Relaxed structures: Cu3V on amorphous ZrO2

The learned potential PET-MAD made the oxide and the electrode by melting and quenching. DFT then relaxed the atoms toward forces of 0.1 eV/Å.

A periodic stack of oxide and electrode (Cu74O84V25Zr42), relaxed in r2SCAN:
225
Lattice="10.5 0 0 0 10.5 0 0 0 26.2611" pbc="T T T"
Zr 3.386 2.899 0.061
Zr 1.045 6.309 0.256
Zr 9.372 9.664 0.574
O 7.997 7.981 0.676
Zr 10.025 2.688 0.77
Zr 6.752 1.359 0.943
O 5.227 3.018 1.144
O 0.465 4.56 1.057
O 0.186 8.061 1.146
O 0.218 0.707 1.188
O 3.47 0.791 1.21
O 4.983 8.464 1.184
O 7.983 3.128 1.344
Zr 6.731 4.759 1.742
O 7.702 10.19 1.73
O 4.843 5.956 1.787
O 2.6 3.009 2.012
O 2.097 6.387 2.131
O 2.524 9.106 2.166
Zr 7.081 8.282 2.403
Zr 1.853 0.545 2.451
O 7.606 6.262 2.746
Zr 3.847 7.551 2.706
O 5.921 1.228 2.949
O 10.46 2.806 2.874
Zr 1.353 4.432 3.081
Zr 4.378 2.713 3.197
Zr 0.794 7.939 3.16
O 5.927 4.098 3.525
O 0.013 6.024 3.515
O 8.811 8.38 3.53
O 0.541 9.959 3.637
O 5.491 8.148 3.824
O 8.595 0.998 4.063
O 2.917 1.255 4.078
O 3.227 4.378 4.085
O 2.535 7.675 4.359
Zr 8.866 6.486 4.592
O 8.518 4.497 4.718
Zr 9.6 2.721 4.792
Zr 6.652 0.961 4.869
O 0.892 3.813 5.043
Zr 9.57 9.947 5.121
O 5.042 2.365 5.198
O 0.017 7.969 5.341
O 6.885 6.477 5.446
Zr 6.4 4.238 5.497
O 7.554 9.647 5.576
O 5.094 10.277 5.725
O 10.317 1.171 5.943
O 7.565 2.515 5.901
Zr 5.891 8.312 5.926
Zr 3.39 0.84 6.015
Zr 2.775 4.284 6.079
Zr 2.092 7.835 6.317
O 4.751 4.732 6.535
O 4.121 7.744 6.61
O 2.139 9.894 6.6
O 1.873 5.897 6.846
O 2.789 2.485 6.992
Cu 7.638 6.413 7.264
Cu 10.004 1.339 7.819
Cu 7.935 3.213 7.811
Cu 9.501 5.015 8.128
Cu 0.836 9.569 8.185
Cu 5.833 4.899 8.284
Cu 9.696 7.46 8.307
Cu 4.855 7.192 8.419
Cu 6.326 0.22 8.75
Cu 8.912 9.705 8.711
Cu 1.603 5.439 8.795
Cu 6.953 8.319 8.796
Cu 2.622 3.101 8.87
Cu 5.999 2.676 9.211
Cu 0.025 3.173 9.412
Cu 8.286 1.434 9.459
Cu 4.192 1.082 9.553
V 7.648 5.951 9.592
Cu 2.881 7.537 9.767
Cu 3.942 5.294 9.867
Cu 0 0.43 10.037
Cu 4.832 9.28 10.003
Cu 2.447 10.004 10.07
V 8.199 3.743 10.26
Cu 10.223 5.901 10.335
Cu 0.62 8.401 10.386
Cu 8.711 7.917 10.516
V 5.712 7.046 10.828
Cu 7.494 9.989 10.797
Cu 4.106 3.007 10.889
V 1.919 4.29 11.029
V 1.661 2.04 11.086
V 6.093 4.491 11.225
Cu 6.56 1.675 11.294
Cu 1.775 6.625 11.726
Cu 10.172 3.967 11.798
V 9.204 1.596 11.926
Cu 3.357 8.594 11.924
Cu 3.904 0.678 12.03
V 8.025 5.738 11.972
Cu 9.63 9.581 12.069
V 1.389 0.375 12.191
Cu 5.643 9.643 12.386
V 3.967 5.128 12.503
Cu 10.052 7.157 12.464
Cu 7.617 8.278 12.58
Cu 5.3 2.736 13.008
V 8.015 3.17 13.036
V 5.456 7.09 13.036
V 2.845 2.62 13.258
Cu 1.23 8.696 13.35
V 7.466 0.663 13.578
V 0.473 2.472 13.693
Cu 1.688 4.84 13.672
Cu 6.308 4.887 13.821
Cu 9.768 5.174 13.8
Cu 2.838 6.956 13.875
Cu 10.101 0.228 14.12
Cu 4.007 9.111 14.191
Cu 9.244 8.488 14.331
V 2.215 0.413 14.533
Cu 7.719 6.67 14.582
Cu 6.533 8.909 14.667
V 4.511 1.012 14.778
V 4.13 4.126 14.89
Cu 0.511 6.905 14.984
Cu 6.46 2.809 15.053
V 4.84 6.733 15.196
V 8.825 2.127 15.385
V 8.407 4.377 15.538
Cu 0.502 3.951 15.612
Cu 0.627 9.255 15.798
V 2.575 2.589 15.868
Cu 2.358 5.685 16.042
Cu 2.756 8.13 16.105
V 8.416 10.088 16.058
V 6.706 0.615 16.218
Cu 0.413 1.234 16.316
Cu 6.139 5.03 16.404
V 5.011 9.115 16.526
Cu 4.986 2.484 16.844
Cu 6.842 7.362 16.789
Cu 9.268 7.733 16.775
Cu 2.664 0.09 16.988
Cu 0.044 5.727 17.063
Cu 7.337 3.088 17.445
Cu 3.915 4.523 17.426
Cu 9.769 3.306 17.561
Cu 8.276 5.48 17.731
Cu 4.54 6.898 17.697
Cu 1.107 7.832 17.841
Cu 1.573 4.009 17.88
Cu 10.207 9.808 17.9
Cu 4.912 0.398 18.137
Cu 7.434 9.316 18.141
Cu 8.657 1.116 18.18
Cu 3.094 2.217 18.245
Cu 3.445 8.915 18.546
Cu 0.831 1.377 18.622
O 6.565 3.458 19.227
O 4.566 5.602 19.399
O 8.283 5.732 19.766
Zr 6.438 6.74 19.844
O 5.472 0.809 19.942
O 1.786 5.064 19.944
O 1.078 7.518 19.959
O 6.976 8.66 19.978
Zr 10.348 5.874 20.068
O 8.234 1.607 20.179
O 3.384 2.411 20.205
Zr 4.958 3.714 20.345
O 10.182 3.766 20.427
Zr 3.099 6.729 20.534
Zr 0.712 9.566 20.468
O 1.31 1.02 20.643
Zr 8.132 3.571 20.577
O 2.896 9.121 20.567
Zr 7.141 0.053 20.817
Zr 3.716 0.441 20.89
Zr 1.642 3.246 21.013
O 9.252 9.618 21.019
O 5.046 7.324 21.268
O 6.431 4.952 21.371
O 3.459 4.556 21.679
O 10.092 6.073 22.02
O 5.667 2.656 22.099
O 5.362 10.228 22.245
O 2.774 6.945 22.536
O 8.482 3.478 22.635
O 0.756 9.091 22.612
O 3.106 1.27 22.662
O 7.745 0.526 22.855
O 1.266 3.688 22.999
Zr 5.43 8.227 23.048
Zr 9.222 9.572 23.033
O 7.509 8.286 23.122
Zr 6.217 4.374 23.37
Zr 2.931 4.981 23.605
O 10.208 0.861 23.662
Zr 5.112 1.405 23.741
Zr 9.86 5.05 23.742
O 7.808 5.596 23.799
O 4.87 5.921 23.852
Zr 2.007 8.194 23.959
O 3.827 9.119 23.974
Zr 8.544 2.027 24.089
Zr 1.656 1.181 24.178
O 4.238 3.402 24.217
O 1.303 6.14 24.391
O 6.637 2.626 24.572
O 9.318 8.898 24.972
O 3.59 1.194 25.089
O 9.611 3.442 25.082
Zr 7.853 7.231 25.065
O 5.848 7.901 25.055
O 1.735 9.935 25.175
O 9.653 6.225 25.447
O 1.448 2.437 25.737
O 5.735 0.332 25.754
O 3.123 4.978 25.887
O 2.878 7.645 25.895
O 8.597 1.11 26.038
Zr 4.716 6.484 26.063
O 6.598 5.606 26.151
Zr 3.835 9.765 26.166

A periodic stack of oxide and electrode (Cu74O84V25Zr42), relaxed in r2SCAN:
225
Lattice="10.5 0 0 0 10.5 0 0 0 26.5019" pbc="T T T"
O 2.838 8.433 0.01
Zr 1.963 2.856 0.244
Zr 6.606 5.606 0.443
O 3.001 1.018 0.547
Zr 9.291 3.083 0.524
Zr 7.145 0.706 0.634
O 0.5 4.389 0.878
O 2.674 6.182 1.289
O 10.421 6.988 1.363
Zr 8.879 8.476 1.42
O 8.473 4.853 1.486
O 0.089 1.903 1.622
O 7.688 2.454 1.706
Zr 1.809 8.176 1.736
O 3.122 3.085 2.09
O 5.664 4.785 2.095
O 5.58 0.939 2.177
O 0.159 9.419 2.156
O 8.149 10.361 2.261
O 7.616 7.402 2.485
O 3.177 9.561 2.513
Zr 3.617 1.114 2.614
Zr 3.576 4.995 2.732
Zr 10.338 5.372 2.713
Zr 7.23 3.9 3.147
Zr 10.273 0.684 3.152
O 2.076 7.543 3.634
O 1.558 4.804 3.673
O 4.498 6.597 3.742
O 5.74 9.224 3.67
O 1.676 1.144 3.764
Zr 6.835 0.499 3.897
O 9.104 4.322 3.946
O 6.132 2.576 4.145
O 8.714 1.565 4.176
Zr 3.874 8.616 4.273
O 10.037 6.722 4.351
Zr 6.901 7.696 4.353
O 3.922 4.015 4.644
O 4.061 0.634 4.693
O 6.868 5.503 4.684
O 8.048 9.367 4.716
O 10.448 10.406 5.386
Zr 1.272 7.057 5.499
Zr 1.959 3.926 5.584
Zr 1.951 0.554 5.748
Zr 4.867 5.659 5.716
O 2.451 9.028 5.71
Zr 8.863 5.428 5.763
O 5.234 7.748 5.76
Zr 5.087 2.283 5.935
O 0.474 2.507 5.886
O 6.742 1.041 6.003
O 2.821 5.882 6.066
Zr 9.034 1.699 6.234
O 8.01 7.289 6.183
O 0.36 5.119 6.28
Zr 9.172 9.02 6.395
O 3.006 2.297 6.479
O 8.524 3.626 6.639
O 5.516 4.03 6.759
O 0.164 7.819 6.961
O 8.685 0.077 7.5
Cu 5.184 7.646 7.724
V 0.001 3.555 7.801
Cu 6.737 0.693 8.103
Cu 7.537 7.006 8.165
Cu 5.952 5.2 8.345
Cu 2.962 9.922 8.297
V 2.434 2.428 8.424
Cu 0.426 0.86 8.492
Cu 8.278 4.574 8.563
Cu 9.966 6.808 8.661
Cu 3.125 7.28 8.961
Cu 4.605 1.245 9.13
V 1.496 4.772 9.177
Cu 8.654 2.215 9.291
Cu 3.886 4.887 9.384
Cu 0.965 9.084 9.431
Cu 5.122 9.443 9.358
Cu 6.169 2.969 9.457
Cu 9.064 10.379 9.76
V 5.47 6.973 10.021
Cu 7.352 8.721 9.971
V 2.332 0.831 10.203
V 0.446 2.808 10.205
V 9.815 5.135 10.418
Cu 1.18 6.891 10.414
Cu 6.764 0.743 10.514
V 7.626 6.204 10.495
V 3.317 2.904 10.782
Cu 3.203 8.844 10.792
Cu 9.548 8.101 10.856
Cu 7.876 3.579 11.079
Cu 5.58 4.671 11.145
Cu 3.342 6.386 11.35
Cu 0.283 10.372 11.354
Cu 4.449 0.455 11.551
Cu 9.207 1.615 11.727
Cu 1.447 4.777 11.788
Cu 5.712 8.94 11.759
Cu 5.776 2.465 11.979
Cu 8.149 9.957 12.065
Cu 1.256 8.3 12.247
V 1.468 2.207 12.342
Cu 5.526 6.568 12.589
Cu 7.764 7.626 12.649
Cu 2.395 10.452 12.64
Cu 9.898 3.813 12.655
Cu 10.101 6.413 12.664
Cu 3.648 4.554 12.861
Cu 7.891 5.151 12.883
Cu 3.636 8.233 13.151
Cu 6.148 0.424 13.334
V 3.802 2.013 13.492
Cu 7.756 2.405 13.476
Cu 9.736 8.751 13.523
Cu 0.021 0.535 13.662
Cu 5.777 4.215 13.81
V 1.9 6.496 13.913
Cu 1.626 3.908 14.111
Cu 5.857 8.556 14.126
Cu 8.293 0.131 14.457
Cu 1.54 9.248 14.467
Cu 6.899 6.345 14.684
V 3.967 10.351 14.709
Cu 9.978 2.599 14.764
Cu 4.411 6.194 14.77
V 2.017 1.468 15.005
V 10.228 5.156 15.019
Cu 5.834 2.192 15.179
Cu 7.76 4.05 15.203
Cu 3.72 3.771 15.321
V 0.097 7.306 15.439
Cu 8.04 8.392 15.394
V 3.139 8.107 15.811
Cu 6.221 10.267 15.841
Cu 10.196 9.772 15.923
Cu 8.01 1.857 16.196
V 2.223 5.766 16.25
Cu 5.758 7.836 16.38
Cu 1.277 3.493 16.509
Cu 8.4 5.986 16.502
V 5.709 4.86 16.626
V 3.922 1.657 16.736
V 2.09 10.281 16.839
Cu 10.429 1.496 16.904
Cu 9.349 3.736 16.997
Cu 8.247 10.263 17.255
Cu 9.257 8.027 17.493
V 4.253 9.703 17.496
V 0.292 5.82 17.606
Cu 4.044 6.744 17.722
V 1.386 8.034 17.686
Cu 6.205 1.144 17.762
V 6.498 3.613 17.758
Cu 3.386 3.967 17.781
Cu 1.977 1.907 18.231
Cu 6.835 6.624 18.183
Cu 10.458 10.221 18.481
Cu 8.6 1.897 18.571
Cu 5.071 5.256 19.142
O 7.945 7.95 19.305
O 4.484 9.293 19.284
O 0.459 5.438 19.48
O 1.473 7.952 19.717
O 5.895 3.618 19.856
Zr 2.469 6.017 19.978
Zr 4.007 2.659 20.25
O 8.844 2.973 20.228
Zr 9.813 7.734 20.161
Zr 6.186 8.561 20.2
O 9.8 9.821 20.276
Zr 2.836 9.364 20.647
O 2.789 1.006 21.017
O 2.918 4.217 21.024
Zr 10.066 4.355 21.045
O 8.86 6.001 21.042
O 7.134 10.063 21.121
O 3.474 7.286 21.205
Zr 7.101 2.94 21.413
O 5.404 1.737 21.55
O 6.277 7.078 21.551
O 4.704 9.359 21.817
O 1.104 5.97 22.002
Zr 8.97 10.155 22.085
O 9.721 8.278 22.229
O 1.674 9.426 22.296
O 0.622 3.212 22.533
O 8.662 3.984 22.604
Zr 1.824 1.129 22.848
O 7.821 1.505 22.758
O 6.213 4.205 22.805
Zr 7.691 5.909 22.779
Zr 5.919 0.212 22.921
Zr 4.64 7.482 22.94
O 10.298 0.819 23.147
Zr 2.162 4.546 23.106
O 3.142 2.784 23.343
Zr 0.839 7.661 23.439
O 7.544 9.569 23.678
O 3.981 5.433 23.776
O 9.288 6.389 23.876
Zr 9.363 2.518 24.009
O 6.426 6.888 24.035
O 2.872 7.635 24.058
O 5.047 9.13 24.242
Zr 4.969 3.478 24.331
O 2.671 0.312 24.367
O 5.372 1.482 24.458
O 1.335 5.607 24.739
Zr 6.839 8.525 25.242
O 9.155 4.224 25.3
O 0.265 7.939 25.292
O 0.538 2.446 25.385
O 8.355 1.748 25.721
Zr 3.231 6.339 25.717
O 6.229 4.142 25.751
Zr 10.004 6.068 25.761
Zr 3.766 10.053 25.76
O 3.322 4.054 25.854
O 5.139 6.813 26.308
O 8.064 7.035 26.343
O 8.243 9.586 26.381
O 5.732 9.899 26.473

A periodic stack of oxide and electrode (Cu74O84V25Zr42), relaxed in r2SCAN:
225
Lattice="10.5 0 0 0 10.5 0 0 0 26.636" pbc="T T T"
O 2.585 2.229 0.062
Zr 3.766 4.071 0.229
Zr 7.321 9.52 0.188
Zr 7.223 2.227 0.329
O 9.06 3.351 0.306
O 5.372 5.37 0.345
O 1.383 8.195 0.49
O 5.129 2.433 0.635
O 0.543 0.79 0.924
O 2.459 5.482 0.896
O 9.359 8.958 0.921
O 5.786 0.126 1.248
O 8.303 0.701 1.206
O 7.711 5.982 1.286
O 3.047 10.363 1.339
O 0.841 3.318 1.733
O 10.39 5.872 1.693
Zr 5.737 6.757 1.819
O 4.308 8.146 1.868
O 7.027 8.385 2.123
Zr 2.195 1.67 2.192
O 7.22 3.132 2.236
Zr 2.128 8.705 2.278
O 3.51 3.553 2.369
Zr 9.27 3.869 2.397
Zr 9.707 0.095 2.525
Zr 8.928 7.215 2.534
Zr 1.859 4.897 2.87
Zr 5.136 9.753 3.029
Zr 5.458 2.491 3.097
O 1.344 0.044 3.182
O 2.146 6.898 3.236
O 0.007 8.521 3.19
O 3.937 1.025 3.344
O 9.667 2.055 3.359
O 8.464 5.333 3.536
O 5.604 6.262 3.709
O 6.377 0.829 3.823
O 0.172 4.4 4.104
O 3.368 9.063 4.103
O 1.977 2.327 4.278
O 8.8 10.145 4.273
O 8.608 7.441 4.668
O 6.027 8.954 4.742
O 5.377 3.349 4.836
O 2.787 5.067 4.783
Zr 2.428 0.236 5.048
Zr 2.561 7.146 5.221
Zr 0.099 2.508 5.288
Zr 9.313 5.534 5.379
Zr 6.113 7.048 5.449
Zr 10.08 8.872 5.406
Zr 7.226 10.445 5.532
O 0.417 0.538 5.662
O 0.48 6.738 5.721
Zr 3.296 3.414 5.885
O 1.706 8.937 5.931
O 8.964 3.564 6.072
O 7.289 5.543 6.204
O 4.29 7.073 6.237
O 3.56 1.345 6.271
O 7.096 1.667 6.463
O 1.424 3.37 6.632
Zr 6.627 3.594 6.569
O 8.548 9.265 6.647
O 4.714 4.092 7.14
Cu 0.264 6.551 7.795
Cu 9.141 2.62 7.921
Cu 1.377 9.05 7.878
Cu 5.244 10.318 7.899
Cu 7.061 8.569 7.989
Cu 4.527 7.902 8.144
Cu 3.281 1.37 8.234
Cu 9.45 8.592 8.45
Cu 10.408 0.463 8.514
Cu 1.098 2.88 8.53
Cu 8.284 6.174 8.461
Cu 7.545 0.687 8.783
Cu 5.197 4.157 8.979
Cu 2.29 7.29 9.242
Cu 3.297 9.712 9.38
Cu 7.406 3.258 9.558
Cu 9.665 4.433 9.575
Cu 5.942 6.544 9.579
V 5.332 1.624 9.784
Cu 1.479 5.123 9.902
Cu 1.78 0.995 10.048
Cu 10.215 6.908 10.047
V 5.897 9.283 9.965
Cu 9.34 1.81 10.162
Cu 3.25 3.05 10.248
Cu 0.763 9.16 10.151
Cu 3.782 5.571 10.373
Cu 7.916 7.595 10.39
V 8.847 9.869 10.63
Cu 0.781 3.078 10.925
Cu 7.719 5.236 10.899
V 4.034 7.951 10.983
V 6.935 1.284 11.322
Cu 5.651 3.987 11.251
V 4.52 0.318 11.445
V 1.563 7.034 11.756
Cu 2.333 9.751 11.833
Cu 8.893 3.301 11.935
Cu 0.308 0.608 12.002
V 10.481 5.445 12.031
V 5.49 6.563 12.076
V 6.767 8.938 12.128
Cu 2.707 4.476 12.238
Cu 2.461 1.84 12.294
V 9.662 8.521 12.26
Cu 4.755 2.582 12.843
Cu 7.998 6.624 12.816
V 8.496 0.467 12.876
Cu 0.592 3.043 13.247
V 4.519 8.876 13.22
V 6.063 0.416 13.62
Cu 7.262 2.578 13.556
Cu 6.558 4.774 13.608
Cu 3.167 6.897 13.604
Cu 1.384 8.906 13.773
Cu 3.605 0.581 13.964
Cu 9.264 4.547 14.014
V 10.15 7.113 13.969
Cu 1.434 5.142 14.171
Cu 4.233 4.851 14.336
V 7.604 8.813 14.356
Cu 1.217 0.887 14.484
V 5.852 7.102 14.508
Cu 9.411 2.018 14.645
Cu 2.851 2.903 14.589
Cu 9.839 9.833 14.785
V 5.342 2.247 15.342
Cu 8.057 6.259 15.285
Cu 3.17 9.024 15.281
Cu 1.546 7.119 15.597
V 7.292 1.032 15.701
Cu 0.727 3.184 15.672
Cu 7.768 3.663 15.661
V 5.529 9.778 15.842
Cu 10.292 5.355 16.129
V 4.098 6.908 16.074
Cu 5.861 5.005 16.23
V 3.196 0.843 16.38
Cu 2.377 4.911 16.408
Cu 9.782 7.692 16.446
Cu 1.14 9.343 16.44
Cu 10.464 0.967 16.685
Cu 8.175 9.397 16.684
V 6.302 7.492 16.912
Cu 4.044 3.36 17.046
Cu 9.431 3.174 17.356
Cu 8.145 5.305 17.482
Cu 1.819 2.519 17.649
Cu 3.912 8.963 17.639
Cu 6.631 3.025 17.68
V 4.947 0.952 17.883
Cu 2.188 7.067 17.879
Cu 8.252 1.048 18.017
Cu 4.269 5.62 18.1
Cu 9.915 9.617 18.29
V 6.395 9.696 18.29
Cu 1.962 10.495 18.386
Cu 8.314 7.512 18.458
Cu 10.465 1.543 18.947
O 6.545 3.456 19.638
O 1.338 6.519 19.567
O 4.526 1.312 19.8
O 3.89 4.769 19.916
Zr 7.515 5.113 20.094
O 6.372 9.602 20.219
O 2.192 9.841 20.234
O 9.9 8.546 20.259
Zr 4.209 9.789 20.337
Zr 4.793 3.147 20.607
Zr 2.997 6.403 20.737
O 0.356 1.733 20.878
O 9.308 4.75 20.92
Zr 10.471 6.57 21.005
O 4.347 7.81 21.019
O 6.798 6.697 21.147
Zr 7.899 8.586 21.077
Zr 0.393 10.154 21.056
Zr 10.429 3.289 21.978
O 1.186 5.005 22.015
O 1.577 7.589 22.027
O 6.038 4.075 22.129
O 8.96 10.208 22.133
O 3.849 2.663 22.419
O 9.148 7.31 22.422
O 3.981 10.397 22.376
O 3.797 5.682 22.559
Zr 5.544 6.761 22.761
O 1.307 10.201 22.856
O 6.855 8.639 23.036
O 6.568 1.194 23.055
O 9.041 2.672 23.18
Zr 2.652 1.128 23.434
O 1.414 2.767 23.448
Zr 5.618 2.952 23.704
Zr 2.42 4.66 23.729
O 4.288 8.133 23.716
Zr 8.507 0.849 23.761
Zr 2.225 8.339 23.791
Zr 5.436 9.956 23.767
O 6.949 6.111 24.064
Zr 8.638 7.632 24.324
O 4.406 1.273 24.577
O 2.227 6.46 24.718
O 4.033 3.994 24.816
O 0.306 8.075 24.806
O 8.791 9.558 25.044
O 10.254 1.129 25.119
O 2.38 10.124 25.104
O 6.832 3.556 25.323
O 7.146 0.818 25.502
O 1.14 4.349 25.517
O 9.343 6.038 25.495
O 5.308 9.519 25.708
Zr 7.375 5.465 25.988
O 7.244 7.655 25.995
Zr 0.189 9.762 26.046
Zr 0.442 2.624 26.323
Zr 0.807 6.325 26.314
Zr 4.219 0.53 26.527

A periodic stack of oxide and electrode (Cu74O84V25Zr42), relaxed in r2SCAN:
225
Lattice="10.5 0 0 0 10.5 0 0 0 26.2723" pbc="T T T"
Zr 4.005 9.516 0.045
O 9.067 2.759 0.078
Zr 8.206 5.075 0.056
Zr 4.593 6.134 0.228
Zr 7.687 8.47 0.175
O 8.547 10.289 0.244
Zr 7.154 1.481 0.266
O 2.713 5.729 0.647
O 0.342 1.032 1.112
O 0.84 3.626 1.118
O 8.812 7.003 1.134
O 4.16 7.95 1.319
O 0.52 8.818 1.363
O 3.108 0.161 1.457
O 5.724 0.993 1.72
O 3.508 3.413 1.847
O 0.701 6.282 1.916
O 8.403 4.354 2
O 5.694 5.866 2.015
O 6.572 8.746 1.968
O 8.059 1.522 2.218
Zr 9.749 2.63 2.167
Zr 2.06 4.721 2.441
Zr 1.361 10.417 2.561
Zr 4.214 1.856 2.765
Zr 9.93 7.521 2.936
Zr 7.126 10.406 3.146
Zr 5.11 7.624 3.16
Zr 6.988 4.851 3.33
O 8.93 9.351 3.311
O 0.025 1.197 3.643
O 0.274 3.79 3.626
O 3.26 6.251 3.585
O 2.602 1.088 3.808
O 5.555 3.393 3.827
O 8.39 6.396 3.966
O 0.9 8.97 4.062
O 5.46 0.817 4.34
O 2.788 3.677 4.42
O 3.816 8.675 4.486
O 6.382 8.805 4.481
O 0.459 6.439 4.58
O 5.835 6.153 4.661
O 8.024 3.692 4.752
Zr 1.255 2.329 4.944
O 8.016 0.763 4.959
Zr 2.226 7.453 5.01
Zr 9.721 10.186 5.146
Zr 4.248 4.8 5.225
Zr 9.677 4.927 5.269
Zr 6.53 2.286 5.491
Zr 7.459 7.388 5.805
Zr 5.103 9.773 5.92
O 0.669 0.728 6.115
O 9.049 8.536 6.057
O 0.278 3.609 6.233
O 3.106 6.077 6.22
O 5.345 3.687 6.467
O 8.345 5.736 6.591
O 5.967 0.851 6.886
O 6.056 8.346 6.948
Cu 1.709 0.443 7.806
Cu 2.101 6.318 7.859
Cu 1.052 3.283 7.971
Cu 7.239 5.151 8.122
Cu 0.195 8.034 8.116
Cu 7.706 0.83 8.165
Cu 3.361 2.329 8.252
Cu 2.605 8.719 8.322
Cu 4.767 4.314 8.735
Cu 5.103 8.589 8.665
Cu 8.461 3.096 8.817
Cu 10.447 5.545 8.849
Cu 7.554 7.676 9.04
Cu 10.012 1.238 9.071
Cu 5.591 1.424 9.114
Cu 9.092 9.589 9.168
Cu 3.559 0.006 9.69
Cu 3.805 6.765 9.717
Cu 1.762 1.802 9.927
V 2.245 4.538 9.891
Cu 6.032 6.162 10.023
Cu 10.45 3.389 10.098
V 1.433 7.141 10.052
Cu 6.844 9.79 10.112
Cu 6.576 3.624 10.161
Cu 8.44 5.359 10.206
Cu 0.849 9.816 10.175
Cu 9.512 7.512 10.413
V 4.09 2.639 10.726
V 7.937 1.434 10.759
Cu 4.933 8.685 11.021
V 4.462 4.557 11.377
Cu 0.175 5.291 11.43
Cu 5.351 0.69 11.544
Cu 7.263 7.676 11.559
Cu 2.586 8.823 11.599
Cu 9.061 9.674 11.607
V 0 1.417 11.726
V 8.626 3.358 11.804
V 2.465 6.225 11.865
Cu 2.665 0.822 12.024
V 1.962 3.465 12.099
Cu 6.902 5.267 12.091
Cu 0.444 7.674 12.377
V 6.524 2.76 12.649
Cu 4.869 6.995 12.665
Cu 8.979 6.216 12.793
Cu 6.862 9.705 12.776
V 0.632 9.978 12.955
Cu 4.043 2.589 13.26
V 4.199 9.759 13.407
V 8.747 1.216 13.462
Cu 10.371 3.477 13.567
V 3.15 5.137 13.635
Cu 0.712 5.717 13.836
Cu 9.02 8.529 13.83
Cu 5.483 4.812 13.871
Cu 2.71 7.722 13.942
Cu 1.265 1.531 14.052
V 6.958 6.916 14.124
Cu 5.899 0.977 14.178
V 7.968 4.128 14.352
Cu 3.53 1.205 15.144
Cu 2.251 3.43 15.144
V 4.801 9.329 15.131
Cu 2.09 9.84 15.144
Cu 7.535 9.959 15.148
Cu 4.606 6.722 15.224
Cu 0.589 7.849 15.156
Cu 10.196 10.299 15.242
Cu 5.263 3.013 15.383
V 8.807 6.295 15.449
V 9.699 2.209 15.703
Cu 0.035 4.532 15.845
Cu 2.099 5.973 15.832
V 7.585 1.993 15.855
V 6.57 5.302 16.078
Cu 6.687 7.904 16.362
Cu 3.005 8.048 16.633
V 9.129 8.481 16.55
Cu 1.391 1.336 16.666
Cu 4.06 4.735 16.661
Cu 5.516 0.912 16.816
Cu 8.491 4.135 17.121
Cu 3.584 2.448 17.197
Cu 3.272 10.453 17.307
Cu 1.743 4.121 17.464
V 0.917 9.243 17.523
Cu 9.584 0.412 17.566
V 0.115 6.551 17.591
Cu 7.358 10.034 17.615
Cu 5.988 3.39 17.674
Cu 5.081 9.069 17.719
Cu 5.076 6.625 17.774
Cu 7.982 6.513 17.925
Cu 10.375 2.737 18.088
Cu 2.688 6.201 18.21
Cu 7.889 2.034 18.29
V 9.809 8.379 18.835
O 1.05 9.481 19.541
O 10.453 6.534 19.577
O 7.527 5.879 19.714
O 3.473 0.772 19.939
O 0.902 2.796 19.862
O 5.134 7.523 20.065
O 6.655 9.505 20.148
Zr 8.374 0.035 20.184
O 2.445 6.456 20.209
O 7.933 2.014 20.346
O 5.331 3.798 20.251
Zr 1.324 0.931 20.375
Zr 0.9 4.752 20.367
Zr 7.409 3.988 20.559
Zr 4.392 5.729 20.633
Zr 4.639 9.579 20.675
Zr 7.2 7.484 20.808
Zr 1.134 7.903 20.812
O 9.149 8.606 20.889
Zr 4.116 2.356 21.092
O 2.882 4.2 21.202
O 9.372 4.403 21.257
O 10.074 0.726 21.383
O 2.939 8.894 21.578
O 6.182 5.789 21.877
O 5.108 0.732 22.014
O 2.341 1.588 22.109
O 0.906 5.417 22.4
O 7.812 10.352 22.401
O 7.239 3.142 22.491
O 5.706 8.525 22.481
O 3.817 6.516 22.585
O 8.372 6.911 22.672
Zr 8.779 1.683 22.824
O 0.75 8.333 22.794
O 4.287 3.219 23.005
Zr 9.453 5.112 23.169
Zr 9.239 8.869 23.166
Zr 2.775 4.907 23.32
Zr 2.835 8.177 23.598
O 9.929 3.117 23.733
Zr 6.072 10.253 23.733
Zr 6.143 6.794 23.757
Zr 3.133 1.613 24.019
O 9.763 0.159 24.074
Zr 6.046 3.378 24.209
O 3.806 10.039 24.168
O 7.636 4.946 24.274
O 7.384 8.615 24.337
O 7.326 1.46 24.391
O 2.039 6.456 24.512
O 2.217 3.471 24.631
O 4.876 5.137 24.629
O 4.912 1.762 24.986
O 4.517 7.691 24.992
O 1.484 1.082 25.103
O 9.847 8.217 25.202
O 10.08 5.347 25.372
O 1.996 8.802 25.55
Zr 0.494 2.85 25.579
O 6.728 6.607 25.895
O 5.957 9.992 25.85
Zr 0.138 10.08 25.86
O 6.624 3.515 26.237
Zr 0.884 6.939 26.216
